Relaxed point defects in Ba2WO5 (Pnma)

Each is one defect in a periodic cell, named by the atoms that it adds and removes. Nearby atoms may have rearranged, and its site needn't be the most stable one. Unless it was free, the lattice is the bulk crystal's, which may come from another functional.

W in place of one O atom (Ba32O79W17, charge +3, atomic moments summing to 0.9 μB), loosely relaxed in r2SCAN:
128
Lattice="-7.4207 -11.4725 0 7.4207 -11.4725 0 -7.4207 0 11.5354" pbc="T T T"
O -0.012 -11.476 0.057
O -0.009 -8.605 0.058
Ba -2.454 -18.661 0.837
W 1.252 -18.61 0.781
W -6.172 -12.939 0.784
W 1.286 -12.928 0.844
Ba 4.963 -12.89 0.842
W 1.288 -7.152 0.845
O -2.095 -15.78 0.93
Ba -2.446 -12.92 0.868
O 5.255 -10.041 0.852
Ba -2.445 -7.157 0.87
O -2.094 -4.298 0.934
O -2.137 -10.039 0.973
O -5.134 -11.549 1.443
O -5.132 -8.53 1.436
O 2.309 -17.266 1.454
O -5.118 -14.285 1.461
O 2.36 -14.283 1.484
O 2.311 -11.56 1.514
O 2.311 -8.52 1.516
O 2.36 -5.796 1.485
O 0.025 -18.668 2.191
O 0.062 -12.96 2.247
O -7.402 -12.88 2.193
Ba -7.346 -10.036 2.227
O 0.062 -7.118 2.245
Ba 0.117 -15.77 2.462
Ba 0.111 -10.04 2.512
Ba 0.118 -4.311 2.462
Ba -3.566 -10.037 3.166
Ba -3.467 -15.853 3.271
Ba 3.952 -10.038 3.349
Ba -3.469 -4.229 3.272
O -3.163 -18.844 3.518
O -3.419 -12.938 3.489
O 4.234 -12.71 3.536
O -3.427 -7.143 3.494
O -1.295 -8.532 4.449
O -1.2 -14.33 4.488
O -1.293 -11.545 4.451
O -1.205 -5.748 4.486
O -1.165 -17.327 4.616
O -8.582 -14.226 4.611
Ba -6.001 -13.058 4.564
O 1.693 -10.036 4.613
Ba -6.014 -7.018 4.576
O -5.667 -15.836 4.67
Ba 1.428 -12.911 4.661
Ba 1.421 -7.17 4.665
O -5.667 -4.24 4.671
O -8.451 -11.428 4.8
O -8.442 -8.657 4.805
W -2.293 -12.98 4.97
W -2.297 -7.098 4.971
W -2.314 -18.643 5.164
W -9.722 -12.911 5.161
W -7.182 -10.04 5.543
O -3.623 -17.308 5.703
O -3.677 -14.367 5.722
O -3.777 -11.415 5.664
O -3.771 -8.664 5.672
O -3.676 -5.711 5.726
O -3.619 -2.775 5.712
O -3.704 -20.118 5.857
O -11.134 -11.416 5.871
W -4.853 -10.04 6.402
W -5.042 -15.747 6.489
W 2.257 -10.045 6.452
W -5.038 -4.325 6.49
O -6.329 -11.406 6.731
Ba -1.24 -10.038 6.719
O -6.321 -8.674 6.735
Ba -1.302 -15.78 6.849
O -1.75 -12.849 6.803
O -1.748 -7.227 6.804
Ba -8.727 -15.774 6.852
O 1.146 -11.436 6.884
O 1.149 -8.643 6.877
O -6.086 -17.156 7.012
O -6.108 -14.39 7.026
O -9.128 -12.867 6.982
O -9.123 -7.209 6.983
O -6.106 -5.683 7.028
O -6.084 -2.917 7.014
Ba -9.396 -10.036 7.523
O -3.907 -15.806 7.962
O -3.909 -4.273 7.97
O -4.363 -21.498 8.165
O -4.419 -10.048 8.179
Ba -3.957 -18.577 8.27
Ba -11.377 -12.976 8.273
Ba -3.899 -12.925 8.255
Ba -3.9 -7.152 8.253
Ba -7.532 -18.659 9.007
Ba -0.113 -12.896 9.01
Ba -7.487 -12.869 9.053
Ba -7.487 -7.207 9.054
O -0.096 -10.042 9.217
O -7.473 -15.767 9.284
O -7.477 -4.308 9.285
O -7.416 -10.04 9.375
O -2.354 -11.412 9.998
O -2.355 -8.67 9.994
O -9.738 -17.133 10.061
O -9.736 -14.389 10.097
O -2.322 -14.417 10.066
O -9.702 -11.38 10.06
O -9.699 -8.694 10.062
O -9.738 -5.688 10.1
O -5.317 -18.633 10.58
Ba -4.966 -15.757 10.648
O -12.735 -12.918 10.586
O -5.285 -12.898 10.63
W -1.302 -10.039 10.625
O -5.283 -7.181 10.631
W -8.685 -15.765 10.704
Ba -12.42 -10.04 10.683
W -8.687 -4.313 10.707
Ba -4.967 -4.32 10.652
W -8.632 -10.038 10.796
Ba -4.946 -10.04 10.77
O -7.451 -20.075 11.458
O -7.412 -17.209 11.513
O -7.385 -14.358 11.532
O -0.027 -11.476 11.459
O -7.385 -5.72 11.531
O -7.414 -2.867 11.514

W in place of one O atom (Ba32O79W17, charge +1, atomic moments summing to 0.9 μB), loosely relaxed in r2SCAN:
128
Lattice="-7.4207 -11.4725 0 7.4207 -11.4725 0 -7.4207 0 11.5354" pbc="T T T"
O -0.057 -14.339 0.024
O -0.058 -5.738 0.024
O -0.032 -11.483 0.053
O -0.031 -8.595 0.053
O 5.063 -10.038 0.716
W 1.289 -18.586 0.752
W -6.132 -12.963 0.752
W 1.265 -12.929 0.811
W 1.265 -7.148 0.811
Ba -2.499 -18.666 0.893
Ba 4.921 -12.882 0.892
O -2.077 -15.828 1.047
O -2.078 -4.249 1.046
Ba -2.421 -12.881 1.071
O -2.09 -10.038 1.105
Ba -2.42 -7.195 1.072
O -5.185 -11.479 1.281
O -5.185 -8.598 1.28
O 2.42 -17.316 1.381
O 2.329 -14.322 1.374
O -5.002 -14.234 1.382
O 2.334 -11.564 1.424
O 2.334 -8.512 1.424
O 2.329 -5.755 1.374
O 0.087 -18.693 2.161
O -7.335 -12.855 2.161
O 0.129 -12.95 2.286
O 0.129 -7.127 2.286
Ba 0.122 -15.792 2.503
Ba -7.293 -10.038 2.469
Ba 0.142 -10.038 2.482
Ba 0.122 -4.285 2.503
Ba 3.864 -10.038 3.233
Ba -3.578 -15.787 3.303
Ba -3.578 -4.29 3.303
Ba -3.592 -10.038 3.421
O -3.475 -18.621 3.471
O 3.945 -12.928 3.471
O -3.707 -12.718 3.754
O -3.708 -7.358 3.754
O -1.441 -14.301 4.311
O -1.441 -5.776 4.31
O -1.278 -20.009 4.368
O -1.26 -17.256 4.421
O -1.325 -11.578 4.372
O -8.699 -11.542 4.368
O -1.327 -8.499 4.37
O -1.261 -2.822 4.421
O -5.783 -15.821 4.739
O -5.782 -4.257 4.74
Ba 1.414 -12.905 4.758
O -5.765 -10.038 4.809
O 1.649 -10.038 4.768
Ba 1.414 -7.17 4.758
Ba -6.169 -12.855 4.883
Ba -6.169 -7.221 4.883
W -2.34 -18.633 4.962
W -2.341 -1.445 4.962
W -2.376 -12.924 5.056
W -2.377 -7.153 5.055
O -3.621 -20.112 5.677
O -3.69 -17.245 5.729
O -11.042 -11.438 5.677
O -3.69 -2.832 5.729
O -3.724 -14.367 5.805
O -3.723 -5.711 5.806
O -3.456 -11.349 6.218
O -3.456 -8.729 6.218
Ba -0.612 -10.037 6.391
W -4.763 -21.511 6.529
W -5.026 -15.812 6.522
W -5.026 -4.264 6.522
Ba -8.683 -15.75 6.719
Ba -1.263 -15.8 6.719
O -1.546 -13.053 6.748
Ba -8.549 -10.039 6.669
O -1.545 -7.026 6.747
O -1.624 -18.659 6.758
O -9.045 -12.892 6.758
W -5.063 -10.038 6.792
O -5.864 -20.133 7.135
O -6.084 -17.204 7.086
O -6.116 -14.469 7.128
O 1.556 -11.415 7.135
O -6.115 -5.607 7.128
O -6.084 -2.873 7.087
O -6.152 -11.498 7.237
O -6.151 -8.578 7.237
O -3.892 -15.869 8.017
O -11.064 -10.039 7.993
W -3.056 -10.039 7.962
O -3.892 -4.207 8.017
Ba -3.826 -18.623 8.26
Ba -3.922 -13.105 8.274
Ba -11.247 -12.926 8.26
Ba -3.922 -6.972 8.274
Ba -7.596 -18.631 8.993
Ba -0.175 -12.917 8.993
Ba -7.588 -12.864 9.086
Ba -7.588 -7.213 9.086
O -0.085 -10.038 9.173
O -7.652 -15.735 9.295
O -7.651 -4.343 9.295
O -7.674 -10.039 9.351
O -2.493 -11.274 9.638
O -2.493 -8.803 9.638
O -9.81 -17.152 10.213
O -2.389 -14.397 10.212
O -9.885 -14.387 10.265
O -9.868 -11.421 10.295
O -9.868 -8.654 10.295
O -9.886 -5.689 10.264
O -5.424 -18.702 10.5
O -12.844 -12.848 10.5
Ba -12.404 -10.038 10.512
Ba -5.058 -15.777 10.571
O -5.376 -12.928 10.569
W -1.271 -10.038 10.628
O -5.376 -7.149 10.569
Ba -5.058 -4.3 10.571
Ba -5.078 -10.038 10.679
W -8.774 -15.738 10.786
W -8.791 -10.038 10.832
W -8.774 -4.338 10.785
O -7.696 -20.063 11.396
O -0.275 -11.486 11.395
O -7.376 -17.183 11.521
O -7.376 -2.894 11.521

W in place of one O atom (Ba32O79W17, charge +5, atomic moments summing to 0.9 μB), loosely relaxed in r2SCAN:
128
Lattice="-7.4207 -11.4725 0 7.4207 -11.4725 0 -7.4207 0 11.5354" pbc="T T T"
O 0.036 -14.351 0.007
O 0.035 -5.729 0.006
O -0.006 -11.474 0.075
O -0.002 -8.609 0.075
Ba -2.443 -18.666 0.827
W 1.252 -18.606 0.782
W -6.174 -12.943 0.783
Ba 4.971 -12.884 0.83
O 5.244 -10.04 0.794
O -2.107 -15.776 0.912
Ba -2.456 -12.912 0.868
W 1.283 -12.925 0.868
Ba -2.455 -7.166 0.87
W 1.284 -7.155 0.869
O -2.107 -4.303 0.914
O -2.147 -10.039 0.974
O -5.141 -11.549 1.45
O -5.137 -8.531 1.442
O 2.296 -17.268 1.491
O -5.131 -14.283 1.496
O 2.346 -14.285 1.516
O 2.345 -5.794 1.517
O 2.299 -11.558 1.552
O 2.3 -8.52 1.555
Ba -7.348 -10.038 2.121
O 0.014 -18.677 2.181
O -7.415 -12.876 2.179
O 0.044 -12.958 2.257
O 0.042 -7.123 2.256
Ba 0.096 -15.769 2.455
Ba 0.086 -10.041 2.53
Ba 0.097 -4.314 2.452
Ba -3.485 -15.834 3.232
Ba -3.564 -10.038 3.173
Ba -3.487 -4.249 3.233
Ba 3.957 -10.037 3.316
O -3.125 -18.846 3.506
O -3.431 -12.921 3.516
O 4.261 -12.705 3.524
O -3.439 -7.158 3.526
O -1.188 -14.337 4.496
Ba -5.991 -13.101 4.508
O -1.339 -11.538 4.478
O -1.337 -8.536 4.477
Ba -6.004 -6.977 4.528
O -1.191 -5.738 4.492
O -1.177 -17.342 4.639
O -8.604 -14.22 4.63
O 1.709 -10.034 4.617
O -5.667 -15.819 4.682
Ba 1.389 -12.918 4.653
O -8.407 -11.442 4.726
O -8.383 -8.657 4.738
Ba 1.38 -7.165 4.659
O -5.665 -4.256 4.686
W -2.292 -13.013 4.983
W -2.292 -7.063 4.985
W -2.405 -18.577 5.195
W -2.39 -1.505 5.189
W -7.338 -10.053 5.355
O -3.657 -17.3 5.708
O -3.674 -14.363 5.731
O -3.875 -11.396 5.735
O -3.669 -5.709 5.737
O -3.652 -2.773 5.721
O -3.652 -20.111 5.827
O -11.092 -11.42 5.845
O -3.854 -8.673 5.752
W 2.283 -10.052 6.446
W -5.078 -15.713 6.505
W -4.857 -10.028 6.484
W -5.073 -4.359 6.51
O -6.425 -11.304 6.572
O -6.41 -8.782 6.587
Ba -1.198 -10.037 6.718
O -1.758 -12.835 6.806
O -1.75 -7.235 6.808
O -6.224 -20.113 6.87
Ba -8.71 -15.771 6.886
Ba -1.287 -15.783 6.88
O 1.184 -11.44 6.879
O -6.105 -17.132 7.01
O -6.12 -14.344 7.032
O -9.109 -12.824 6.957
O -9.103 -7.244 6.96
O -6.114 -5.729 7.037
O -6.102 -2.941 7.014
Ba -9.353 -10.032 7.568
O -3.916 -15.806 7.952
O -3.916 -4.27 7.962
O -4.331 -21.497 8.149
O -4.391 -10.052 8.204
Ba -3.947 -18.571 8.307
Ba -11.363 -12.981 8.311
Ba -3.861 -12.988 8.313
Ba -3.857 -7.082 8.319
Ba -7.499 -18.651 9.012
Ba -0.084 -12.904 9.014
Ba -7.477 -12.873 9.085
Ba -7.476 -7.203 9.086
O -0.063 -10.042 9.197
O -7.442 -15.756 9.292
O -7.447 -4.323 9.291
O -7.385 -10.041 9.388
O -2.334 -11.414 9.944
O -2.335 -8.668 9.939
O -9.709 -17.129 10.04
O -2.293 -14.422 10.044
O -9.707 -14.383 10.072
O -9.676 -11.378 10.059
O -9.673 -8.697 10.061
O -9.712 -5.695 10.075
O -5.289 -18.618 10.597
O -12.709 -12.934 10.6
W -1.296 -10.04 10.58
W -8.665 -15.758 10.702
Ba -4.955 -15.761 10.679
O -5.273 -12.89 10.661
Ba -12.389 -10.041 10.676
O -5.271 -7.189 10.662
W -8.669 -4.321 10.703
Ba -4.958 -4.316 10.683
W -8.607 -10.039 10.819
Ba -4.933 -10.04 10.823
O -7.442 -20.065 11.428
O -0.019 -11.487 11.429
O -7.401 -17.198 11.518
O -7.402 -2.881 11.515

W in place of one O atom (Ba32O79W17, charge +7, atomic moments summing to 0.8 μB), loosely relaxed in r2SCAN:
128
Lattice="-7.4207 -11.4725 0 7.4207 -11.4725 0 -7.4207 0 11.5354" pbc="T T T"
O 0.036 -17.2 0.001
O 0.031 -14.348 0.012
O 0.032 -5.729 0.012
O 0.034 -2.877 -0.001
O 0.008 -11.46 0.063
O 0.007 -8.616 0.063
Ba -2.456 -18.65 0.842
W 1.269 -18.582 0.79
W -6.153 -12.967 0.789
Ba 4.965 -12.9 0.842
O 5.255 -10.039 0.775
O -2.106 -15.779 0.919
Ba -2.439 -12.907 0.874
W 1.29 -12.923 0.872
Ba -2.438 -7.17 0.874
W 1.29 -7.154 0.872
O -2.106 -4.299 0.918
O -2.147 -10.039 0.954
O -5.126 -11.559 1.447
O -5.126 -8.519 1.447
O 2.291 -17.262 1.537
O -5.131 -14.289 1.536
O 2.344 -14.284 1.517
O 2.306 -11.556 1.549
O 2.305 -8.522 1.549
O 2.345 -5.794 1.518
Ba -7.302 -10.039 2.046
O -0.002 -18.735 2.162
O -7.423 -12.816 2.162
O 0.04 -12.94 2.252
O 0.04 -7.137 2.251
Ba 0.089 -15.741 2.449
Ba 0.088 -4.336 2.449
Ba 0.093 -10.039 2.535
Ba -3.534 -10.039 3.147
Ba -3.493 -15.838 3.227
Ba -3.493 -4.24 3.227
Ba 3.913 -10.039 3.292
O -3.19 -18.836 3.52
O -3.448 -12.894 3.546
O 4.23 -12.717 3.52
O -3.448 -7.184 3.546
O -1.188 -14.353 4.481
Ba -5.996 -13.156 4.466
O -1.358 -11.54 4.489
O -1.357 -8.539 4.489
Ba -5.996 -6.922 4.467
O -1.188 -5.726 4.481
O -1.206 -17.359 4.619
O -8.626 -14.192 4.619
O 1.692 -10.039 4.643
O -5.672 -15.818 4.703
Ba 1.351 -12.917 4.671
O -8.47 -11.4 4.675
O -8.47 -8.679 4.675
Ba 1.352 -7.161 4.67
O -5.671 -4.259 4.703
W -2.286 -13.037 4.989
W -2.286 -7.041 4.989
W -2.463 -18.55 5.197
W -7.424 -10.039 5.239
W -2.464 -1.53 5.197
O -3.679 -17.284 5.744
O -3.67 -14.361 5.738
O -3.669 -5.717 5.738
O -3.678 -2.795 5.745
O -3.662 -20.12 5.829
O -11.082 -11.432 5.828
O -3.868 -11.398 5.815
O -3.867 -8.68 5.815
O -6.388 -11.234 6.369
O -6.387 -8.844 6.369
W -5.088 -15.709 6.528
W 2.291 -10.039 6.458
W -5.087 -4.37 6.528
W -4.789 -10.039 6.566
Ba -1.142 -10.039 6.712
O -1.741 -12.847 6.805
O -1.74 -7.232 6.805
O -6.206 -20.108 6.904
Ba -8.695 -15.759 6.886
Ba -1.275 -15.792 6.885
O -9.092 -12.796 6.923
O 1.214 -11.442 6.904
O -9.092 -7.283 6.924
O -6.116 -17.12 7.035
O -6.112 -14.32 7.041
O -6.111 -5.759 7.041
O -6.115 -2.959 7.036
Ba -9.353 -10.039 7.571
O -3.916 -15.802 7.966
O -3.916 -4.278 7.966
O -11.717 -10.04 8.153
O -4.317 -10.039 8.249
Ba -3.93 -18.575 8.335
Ba -3.824 -13.051 8.349
Ba -11.351 -12.976 8.335
Ba -3.824 -7.028 8.35
Ba -7.496 -18.635 9.01
Ba -0.075 -12.915 9.01
Ba -7.494 -12.9 9.113
Ba -7.493 -7.178 9.113
O -0.044 -10.038 9.227
O -7.441 -15.761 9.305
O -7.369 -10.038 9.347
O -7.441 -4.317 9.304
O -2.339 -11.421 9.927
O -2.339 -8.657 9.928
O -9.656 -11.379 10.046
O -9.657 -8.698 10.046
O -9.701 -17.134 10.059
O -9.713 -14.388 10.078
O -2.281 -14.417 10.059
O -9.712 -5.69 10.078
O -5.288 -18.632 10.613
O -12.709 -12.918 10.613
W -1.338 -10.039 10.56
W -8.669 -15.754 10.712
Ba -4.957 -15.755 10.687
O -5.276 -12.893 10.663
Ba -12.325 -10.039 10.683
O -5.276 -7.185 10.663
W -8.668 -4.323 10.712
Ba -4.958 -4.323 10.687
W -8.585 -10.038 10.804
Ba -4.965 -10.039 10.837
O -7.433 -20.081 11.425
O -0.012 -11.468 11.424

W in place of one O atom (Ba32O79W17, charge -1, atomic moments summing to 0.8 μB), loosely relaxed in r2SCAN:
128
Lattice="-7.4207 -11.4725 0 7.4207 -11.4725 0 -7.4207 0 11.5354" pbc="T T T"
O -0.063 -20.033 0.003
O -0.011 -14.319 0.022
O -0.071 -11.46 0.034
O -0.073 -8.568 0.035
O -0.013 -5.707 0.003
W -6.184 -12.852 0.727
O 5.118 -10.022 0.73
Ba -2.486 -18.655 0.837
W 1.252 -18.671 0.764
W 1.263 -12.943 0.808
Ba 4.945 -12.854 0.812
W 1.247 -7.112 0.809
O -2.092 -15.761 1.029
Ba -2.467 -12.903 1.042
Ba -2.481 -7.168 1.039
O -2.098 -4.289 1.032
O -2.121 -10.014 1.103
O -5.104 -14.245 1.3
O 2.364 -17.301 1.377
O 2.352 -14.299 1.392
O -5.097 -11.496 1.35
O 2.31 -11.542 1.413
O -5.076 -8.559 1.362
O 2.288 -8.507 1.432
O 2.346 -5.757 1.386
O 0.109 -18.633 2.23
O -7.328 -12.88 2.199
O 0.122 -12.924 2.277
O 0.095 -7.092 2.27
Ba 0.11 -15.823 2.502
Ba -7.303 -10.022 2.464
Ba 0.114 -10.034 2.469
Ba 0.135 -4.209 2.461
Ba 3.848 -10.049 3.225
Ba -3.571 -15.764 3.272
Ba -3.593 -4.249 3.264
O -3.45 -18.661 3.434
O 3.982 -12.917 3.438
Ba -3.64 -10.085 3.413
O -3.635 -13.015 3.526
O -3.701 -7.455 3.863
O -1.41 -11.554 4.306
O -1.448 -5.732 4.257
O -1.293 -20.037 4.367
O -1.263 -17.279 4.433
O -1.398 -14.327 4.368
O -8.685 -11.533 4.376
O -1.263 -8.451 4.395
O -1.256 -2.814 4.442
O -5.788 -15.865 4.704
O 1.643 -10.075 4.73
Ba 1.432 -7.193 4.722
O -5.774 -4.254 4.723
Ba 1.34 -12.905 4.756
Ba -6.092 -12.808 4.866
O -5.751 -9.959 4.857
Ba -6.19 -7.28 4.926
W -2.358 -18.646 4.955
W -2.449 -12.907 4.997
W -2.315 -7.097 5.044
W -2.342 -1.43 4.958
O -3.651 -20.137 5.66
O -3.697 -17.32 5.721
O -11.061 -11.458 5.672
O -3.691 -2.828 5.707
O -3.719 -14.488 5.788
O -3.74 -11.688 5.821
O -3.714 -5.711 5.794
Ba -0.742 -10.077 6.4
W -4.818 -21.519 6.504
W -5.043 -15.82 6.494
O -3.261 -9.002 6.474
W -5.027 -4.254 6.503
Ba -1.291 -15.773 6.684
Ba -8.679 -15.707 6.736
O -1.574 -13.001 6.714
Ba -8.463 -10.035 6.655
O -1.56 -6.976 6.747
O -9.038 -12.876 6.763
O -9.027 -7.239 6.754
W -4.914 -10.093 6.91
O -6.119 -17.223 7.034
O -5.923 -20.148 7.095
O -6.132 -14.472 7.082
O 1.514 -11.43 7.12
O -6.109 -5.603 7.115
O -6.097 -2.873 7.062
O -6.078 -11.505 7.319
O -6.015 -8.598 7.329
O -3.942 -15.926 8.011
O -11.114 -10.041 7.97
O -3.895 -4.179 7.998
Ba -3.827 -18.645 8.245
Ba -3.897 -13.118 8.244
Ba -11.247 -12.898 8.25
Ba -3.93 -6.942 8.276
W -2.989 -9.952 8.471
Ba -7.555 -18.615 8.998
Ba -0.153 -12.906 8.975
Ba -7.586 -12.867 9.104
Ba -7.59 -7.193 9.085
O -0.042 -9.976 9.246
O -7.623 -15.725 9.283
O -7.741 -10.018 9.331
O -7.662 -4.319 9.257
O -2.341 -11.471 9.699
O -2.371 -8.483 9.818
O -9.876 -17.071 10.186
O -2.474 -14.448 10.19
O -9.813 -14.341 10.231
O -9.831 -5.718 10.244
O -9.926 -11.4 10.29
O -9.924 -8.646 10.295
O -5.387 -18.638 10.514
O -12.82 -12.869 10.482
Ba -5.034 -15.818 10.611
O -5.367 -12.895 10.571
Ba -12.434 -10.024 10.556
W -1.287 -9.999 10.626
O -5.376 -7.146 10.573
Ba -5.054 -4.244 10.592
Ba -5.272 -10.021 10.697
W -8.753 -15.75 10.777
W -8.842 -10.028 10.831
W -8.764 -4.306 10.767
O -7.451 -17.161 11.517
O -0.082 -11.483 11.491
O -7.475 -2.873 11.484

W in place of one O atom (Ba32O79W17, charge -3, atomic moments summing to 0.8 μB), loosely relaxed in r2SCAN:
128
Lattice="-7.4207 -11.4725 0 7.4207 -11.4725 0 -7.4207 0 11.5354" pbc="T T T"
O -0.085 -11.499 0.018
O -0.085 -8.578 0.019
W 1.278 -18.659 0.729
W -6.142 -12.89 0.729
W 1.269 -12.962 0.794
W 1.269 -7.115 0.794
Ba -2.496 -18.628 0.89
Ba 4.925 -12.921 0.89
O 5.148 -10.038 0.937
Ba -2.458 -12.907 1.046
Ba -2.458 -7.17 1.047
O -2.069 -15.745 1.06
O -2.125 -10.038 1.091
O -2.069 -4.331 1.061
O 2.362 -17.262 1.297
O -5.059 -14.287 1.296
O -5.014 -11.538 1.306
O -5.015 -8.539 1.306
O 2.388 -14.31 1.373
O 2.302 -11.552 1.411
O 2.302 -8.525 1.41
O 2.388 -5.767 1.372
O 0.152 -18.673 2.211
O -7.268 -12.876 2.211
O 0.123 -12.991 2.257
O 0.123 -7.086 2.257
Ba 0.119 -10.038 2.446
Ba 0.141 -15.847 2.496
Ba -7.328 -10.039 2.464
Ba 0.14 -4.23 2.497
Ba -3.58 -15.765 3.284
Ba 3.814 -10.039 3.278
Ba -3.58 -4.311 3.284
Ba -3.726 -10.038 3.365
O -3.52 -18.645 3.489
O 3.901 -12.903 3.49
O -3.668 -12.96 3.567
O -3.668 -7.115 3.567
O -1.341 -11.603 4.239
O -1.343 -8.474 4.238
O -1.359 -20.048 4.342
O -1.414 -14.341 4.344
O -8.779 -11.502 4.343
O -1.414 -5.736 4.343
O -1.274 -17.302 4.417
O -1.274 -2.775 4.418
O -6.012 -10.039 4.585
O -5.782 -15.866 4.728
O 1.639 -15.684 4.728
O 1.59 -10.038 4.745
Ba 1.333 -12.898 4.772
Ba 1.333 -7.179 4.772
Ba -6.058 -12.728 4.93
Ba -6.059 -7.349 4.93
W -2.376 -18.661 4.972
W -2.415 -12.898 4.975
W -2.415 -7.178 4.974
W -2.376 -1.416 4.973
O -3.714 -20.092 5.727
O 3.706 -11.458 5.728
O -3.664 -17.256 5.754
O -3.756 -14.392 5.795
O -3.56 -11.464 5.8
O -3.561 -8.612 5.8
O -3.756 -5.684 5.795
O -3.665 -2.82 5.754
Ba -0.932 -10.038 6.378
W -4.895 -21.511 6.533
W -5.028 -15.805 6.514
W -5.028 -4.272 6.513
Ba -8.124 -10.038 6.556
Ba -8.692 -15.765 6.67
Ba -1.271 -15.785 6.67
O -1.577 -13.026 6.694
O -1.576 -7.051 6.693
O -8.998 -12.808 6.753
O -8.997 -7.268 6.753
W -4.505 -10.038 7.012
O -6.018 -20.137 7.119
O -6.101 -17.203 7.071
O -6.134 -14.465 7.115
O 1.402 -11.411 7.119
O -6.134 -5.612 7.115
O -6.101 -2.874 7.07
O -5.798 -11.44 7.392
O -5.798 -8.636 7.392
O -3.906 -15.902 8.012
O -11.256 -10.039 8.04
O -3.905 -4.175 8.012
Ba -3.814 -18.666 8.239
Ba -11.235 -12.882 8.24
Ba -3.864 -13.117 8.286
Ba -3.865 -6.96 8.285
W -2.82 -10.038 8.851
Ba -7.597 -18.675 8.982
Ba -0.177 -12.874 8.982
Ba -7.559 -12.873 9.07
O -0.492 -10.039 9.089
Ba -7.558 -7.204 9.071
O -7.674 -15.784 9.253
O -7.759 -10.039 9.301
O -7.674 -4.294 9.254
O -2.364 -11.643 10.035
O -2.363 -8.433 10.034
O -9.938 -17.05 10.247
O -2.517 -14.499 10.248
O -9.801 -14.323 10.239
O -9.801 -5.754 10.239
O -9.94 -11.414 10.283
O -9.939 -8.662 10.283
O -5.397 -18.642 10.459
O -12.819 -12.906 10.458
Ba -5.044 -15.82 10.567
O -5.381 -12.926 10.555
Ba -12.419 -10.038 10.571
O -5.381 -7.151 10.555
Ba -5.045 -4.257 10.567
Ba -5.32 -10.039 10.69
W -8.754 -15.751 10.781
W -8.847 -10.038 10.82
W -8.753 -4.326 10.782
W -1.253 -10.038 10.86
O -7.412 -20.079 11.488
O -7.477 -17.208 11.507
O -7.401 -14.379 11.528
O 0.009 -11.47 11.489
O -7.401 -5.698 11.529
O -7.477 -2.868 11.507

W in place of one Ba atom (Ba31O80W17, charge +4), loosely relaxed in r2SCAN:
128
Lattice="-7.4207 -11.4725 0 7.4207 -11.4725 0 -7.4207 0 11.5354" pbc="T T T"
O -0.005 -14.386 0.001
O -0.004 -5.634 0.019
O -0.086 -17.378 0.241
O -0.119 -2.589 0.307
W 1.366 -18.772 0.619
W 1.307 -12.902 0.763
W -6.114 -12.713 0.766
W 1.332 -7.176 0.766
Ba -2.359 -12.868 0.918
O -4.688 -8.476 0.901
Ba -2.317 -7.193 0.937
O -2.151 -15.729 0.974
O -4.719 -11.546 1.016
O -2.023 -10.021 1.001
O -2.158 -4.33 0.976
Ba -2.419 -18.562 1.137
Ba 4.964 -12.968 1.118
O 2.368 -14.308 1.326
O 2.399 -11.545 1.327
O 2.403 -8.54 1.315
O 2.385 -5.771 1.345
O -1.5 -21.51 1.492
O 1.954 -17.539 1.844
O -5.443 -14.022 1.871
O 0.177 -12.918 2.249
O 0.184 -7.152 2.241
O -7.008 -11.683 2.343
O -6.844 -8.563 2.346
Ba 0.097 -15.693 2.466
Ba 0.093 -10.04 2.49
Ba 0.095 -4.386 2.48
Ba -3.891 -10.006 3.044
W -7.688 -9.994 3.062
Ba -3.641 -15.669 3.241
Ba 3.688 -10.067 3.272
Ba -3.654 -4.365 3.269
O -3.665 -18.767 3.497
O 3.741 -12.938 3.534
O -3.502 -12.831 3.488
O -3.534 -7.225 3.482
O -1.285 -17.58 4.027
O -1.41 -20.344 4.083
O -8.876 -11.469 4.184
O -1.313 -2.723 4.229
O -1.258 -11.582 4.417
O -6.386 -10.12 4.421
O -1.335 -8.539 4.387
O -1.403 -14.344 4.473
O -1.365 -5.786 4.455
Ba -6.139 -12.884 4.681
O -5.767 -15.869 4.782
Ba 1.286 -12.905 4.833
Ba -6.149 -7.174 4.753
Ba 1.238 -7.198 4.836
O -5.807 -4.273 4.788
W -2.523 -18.6 4.945
O 1.554 -10.009 4.877
W -2.455 -1.459 4.929
W -2.396 -12.884 4.964
W -2.421 -7.185 4.955
O -3.828 -8.72 5.641
O -3.645 -20.068 5.735
O -3.488 -17.203 5.671
O -3.831 -14.282 5.738
O 3.673 -11.483 5.732
O -3.762 -11.38 5.676
O -3.605 -2.888 5.741
O -3.778 -5.802 5.753
W -5.069 -15.669 6.55
O -8.88 -7.29 6.542
W -4.949 -21.538 6.589
Ba -8.611 -10.06 6.64
W -4.855 -10.045 6.64
Ba -1.141 -10.037 6.612
W -5.04 -4.341 6.551
Ba -8.753 -15.75 6.714
O -9.015 -12.848 6.654
Ba -1.246 -15.752 6.765
O -1.718 -12.852 6.789
O -1.724 -7.291 6.773
O -6.028 -11.415 7.02
O -6.057 -8.709 7.03
O -5.958 -17.186 7.107
O -6.03 -2.905 7.123
O -6.191 -14.412 7.169
O -6.134 -5.66 7.165
O -5.95 -20.129 7.256
O 1.412 -11.395 7.285
O -3.818 -15.757 7.932
O -11.119 -10.04 7.958
O -3.846 -4.33 7.988
O -3.831 -10.028 8.113
Ba -3.769 -18.619 8.208
Ba -11.226 -12.957 8.223
Ba -3.841 -12.93 8.304
Ba -3.843 -7.114 8.309
Ba -7.557 -18.622 9.007
Ba -7.565 -12.858 9.043
Ba -7.539 -7.224 9.023
Ba -0.149 -12.889 9.091
O -0.508 -9.962 9.236
O -7.549 -10.036 9.293
O -7.483 -15.948 9.39
O -7.47 -4.068 9.426
O -9.702 -5.647 10.042
O -9.723 -14.427 10.066
O -9.78 -17.178 10.186
O -2.37 -14.37 10.196
O -9.786 -11.406 10.155
O -9.778 -8.649 10.15
Ba -12.34 -10.079 10.385
O -5.292 -18.34 10.529
O -5.378 -12.924 10.498
O -5.385 -7.109 10.503
Ba -4.97 -15.696 10.567
O -12.75 -13.103 10.625
O -2.448 -11.375 10.576
Ba -5.029 -10.043 10.61
Ba -4.974 -4.3 10.621
W -8.727 -10.029 10.749
O -2.501 -8.715 10.654
W -8.727 -15.784 10.762
W -8.734 -4.299 10.772
W -1.258 -10.034 10.893
O -7.26 -22.86 11.338
O -7.293 -20.023 11.367
O -7.419 -11.491 11.533
O -7.411 -8.554 11.519
